Relaxed crystal structures

RbZnAs (P-6m2), relaxed in r2SCAN+rVV10:
{"group": "P-6m2", "cell": {"a": 4.209, "c": 5.431}, "sites": [["Rb", "1a", 0, 0, 0], ["Zn", "1d", "1/3", "2/3", 0.5], ["As", "1f", "2/3", "1/3", 0.5]]}

KZnSb (P63/mmc), relaxed in r2SCAN+rVV10:
{"group": "P6_3/mmc", "cell": {"a": 4.507, "c": 10.37}, "sites": [["K", "2a", 0, 0, 0], ["Zn", "2c", "1/3", "2/3", 0.25], ["Sb", "2d", "1/3", "2/3", 0.75]]}

KZnAs (P63/mmc), relaxed in r2SCAN+rVV10:
{"group": "P6_3/mmc", "cell": {"a": 4.196, "c": 10.107}, "sites": [["K", "2a", 0, 0, 0], ["Zn", "2c", "1/3", "2/3", 0.25], ["As", "2d", "1/3", "2/3", 0.75]]}

CsCd4As3 (P4/mmm), relaxed in r2SCAN+rVV10:
{"group": "P4/mmm", "cell": {"a": 4.498, "c": 10.788}, "sites": [["Cs", "1a", 0, 0, 0], ["Cd", "4i", 0, 0.5, 0.3365], ["As", "1b", 0, 0, 0.5], ["As", "2h", 0.5, 0.5, 0.1981]]}

NaLi2Sb (Fm-3m), relaxed in r2SCAN+rVV10:
{"group": "Fm-3m", "cell": {"a": 6.781}, "sites": [["Na", "4a", 0, 0, 0], ["Li", "8c", 0.25, 0.25, 0.25], ["Sb", "4b", 0.5, 0.5, 0.5]]}

NaLi2Bi (P-3m1), relaxed in r2SCAN+rVV10:
{"group": "P-3m1", "cell": {"a": 4.902, "c": 9.134}, "sites": [["Bi", "2d", "1/3", "2/3", 0.2306], ["Li", "2c", 0, 0, 0.2108], ["Li", "2d", "1/3", "2/3", 0.9183], ["Na", "2d", "1/3", "2/3", 0.5918]]}
